Relaxed crystal structures

SrCdZnO3 (Cmcm), relaxed in r2SCAN:
{"group": "Cmcm", "cell": {"a": 3.291, "b": 11.427, "c": 10.094}, "sites": [["Sr", "4c", 0, 0.7857, 0.25], ["Cd", "4a", 0, 0, 0], ["Zn", "4c", 0, 0.5201, 0.25], ["O", "8f", 0, 0.4014, 0.1063], ["O", "4c", 0, 0.1157, 0.25]]}

SrCaZnO3 (Cmcm), relaxed in r2SCAN:
{"group": "Cmcm", "cell": {"a": 3.371, "b": 11.316, "c": 9.62}, "sites": [["Sr", "4c", 0, 0.765, 0.25], ["Ca", "4a", 0, 0, 0], ["Zn", "4c", 0, 0.4938, 0.25], ["O", "8f", 0, 0.3836, 0.0965], ["O", "4c", 0, 0.0897, 0.25]]}
